Relaxed crystal structures

Tc2Ge (Pnma), relaxed in r2SCAN:
{"group": "Pnma", "cell": {"a": 5.308, "b": 4.211, "c": 7.672}, "sites": [["Tc", "4c", 0.0486, 0.25, 0.2188], ["Tc", "4c", 0.1838, 0.25, 0.5562], ["Ge", "4c", 0.1972, 0.25, 0.892]]}

Tc2Ge (Pnma), relaxed in PBEsol:
{"group": "Pnma", "cell": {"a": 5.258, "b": 4.192, "c": 7.62}, "sites": [["Tc", "4c", 0.0361, 0.25, 0.2167], ["Tc", "4c", 0.1726, 0.25, 0.5563], ["Ge", "4c", 0.1902, 0.25, 0.8929]]}

Y2Ge (Cmcm), relaxed in PBEsol:
{"group": "Cmcm", "cell": {"a": 4.194, "b": 11.421, "c": 6.368}, "sites": [["Y", "4a", 0, 0, 0], ["Y", "4c", 0, 0.2928, 0.25], ["Ge", "4c", 0, 0.6147, 0.25]]}
